Relaxed surfaces of MgTiN2 (I41/amd)

Miller indices refer to the conventional cell with roughly a = 4.2 Å, c = 8.8 Å. A slab's termination, or an adsorbate's site, needn't be the most stable one. Unless it was free, the lattice is the bulk crystal's, which may come from another functional.

A (100) slab (10 Mg, 20 N and 10 Ti atoms), relaxed in r2SCAN with the first 8 atoms held:
40
Lattice="4.2378 0 0 0 8.6285 0 0 0 23.1757" pbc="T T F"
Mg 3.178 1.079 11.588
N 1.059 1.185 11.588
Ti 1.059 3.236 11.588
N 3.178 3.342 11.588
N 1.059 5.287 11.588
Ti 3.178 5.393 11.588
N 3.178 7.444 11.588
Mg 1.059 7.55 11.588
Mg 3.178 1.11 7.289
N 3.178 3.349 7.314
N 1.059 5.28 7.314
Mg 1.059 7.519 7.289
N 1.059 1.221 7.396
N 3.178 7.408 7.396
Ti 1.059 3.255 7.508
Ti 3.178 5.374 7.508
Ti 1.059 1.022 9.404
Ti 3.178 7.607 9.404
N 3.178 0.963 9.458
N 1.059 3.168 9.451
Mg 3.178 3.197 9.481
Mg 1.059 5.432 9.481
N 3.178 5.461 9.451
N 1.059 7.666 9.458
N 3.178 0.963 13.717
N 1.059 3.168 13.725
Mg 3.178 3.197 13.694
Mg 1.059 5.432 13.694
N 3.178 5.461 13.725
N 1.059 7.666 13.717
Ti 1.059 1.022 13.772
Ti 3.178 7.607 13.772
Ti 1.059 3.255 15.668
Ti 3.178 5.374 15.668
N 1.059 1.221 15.779
N 3.178 7.408 15.779
Mg 3.178 1.11 15.886
N 3.178 3.349 15.861
N 1.059 5.28 15.861
Mg 1.059 7.519 15.886

A (001) slab (6 Mg, 12 N and 6 Ti atoms), relaxed in r2SCAN with the first 8 atoms held:
24
Lattice="4.2378 0 0 0 4.2378 0 0 0 25.6978" pbc="T T F"
N 0 1.059 11.664
Mg 2.119 1.059 11.77
Ti 0 3.178 11.77
N 2.119 3.178 11.876
N 0 3.178 13.821
Mg 0 1.059 13.927
Ti 2.119 3.178 13.927
N 2.119 1.059 14.034
N 2.119 3.178 7.323
Mg 0 3.178 7.399
N 0 1.059 7.595
Ti 2.119 1.059 7.559
N 2.119 1.059 9.481
Ti 0 1.059 9.61
Mg 2.119 3.178 9.588
N 0 3.178 9.736
N 2.119 3.178 15.961
Ti 2.119 1.059 16.088
Mg 0 3.178 16.11
N 0 1.059 16.217
Ti 0 1.059 18.139
N 2.119 1.059 18.103
Mg 2.119 3.178 18.299
N 0 3.178 18.375
